Relaxed structures from a DFT study of a free-standing 1.03 nm thick (110) film of PtAl (P213); 18 atomic layers, both faces Al-terminated and cut 0.65 Å above the next Al/Pt layer

They can include metastable forms, forms that only their symmetry keeps from distorting, and reference structures, such as a clean host or a free molecule. Many lattices were held, and may come from another functional.

A film (12 Al and 12 Pt atoms), relaxed in PBEsol:
24
Lattice="4.8774 0 0 0 6.8977 0 0 0 24.9" pbc="T T F"
Al 1.765 1.625 7.695
Al 0.696 5.795 8.233
Pt 4.19 1.034 8.257
Pt 3.114 5.272 8.841
Pt 0.733 3.454 9.124
Al 3.206 2.889 9.743
Pt 1.687 0.672 10.03
Al 4.115 6.882 10.554
Al 1.691 5.128 10.925
Al 0.736 2.387 11.588
Pt 4.144 4.505 11.612
Pt 3.187 1.749 12.202
Pt 0.748 6.873 12.698
Pt 1.705 4.117 13.288
Al 3.175 6.235 13.312
Al 4.13 3.494 13.975
Al 1.676 1.74 14.346
Pt 4.126 1.052 14.87
Al 0.767 5.733 15.157
Pt 3.172 5.168 15.776
Pt 0.676 3.35 16.059
Pt 1.751 0.69 16.643
Al 3.135 2.827 16.667
Al 4.204 0.1 17.205

A film (12 Al and 12 Pt atoms), relaxed in r2SCAN:
24
Lattice="4.8774 0 0 0 6.8977 0 0 0 24.9" pbc="T T F"
Al 1.763 1.628 7.695
Pt 4.185 1.037 8.232
Al 0.698 5.801 8.239
Pt 3.118 5.261 8.823
Pt 0.734 3.458 9.114
Al 3.207 2.883 9.735
Pt 1.68 0.666 10.022
Al 4.113 6.879 10.543
Al 1.695 5.125 10.92
Al 0.737 2.386 11.589
Pt 4.142 4.509 11.61
Pt 3.192 1.747 12.193
Pt 0.754 6.875 12.707
Pt 1.704 4.113 13.29
Al 3.175 6.236 13.311
Al 4.134 3.497 13.98
Al 1.674 1.743 14.357
Pt 4.119 1.058 14.878
Al 0.768 5.739 15.165
Pt 3.173 5.164 15.786
Pt 0.679 3.361 16.077
Pt 1.747 0.687 16.668
Al 3.136 2.821 16.661
Al 4.201 0.096 17.205
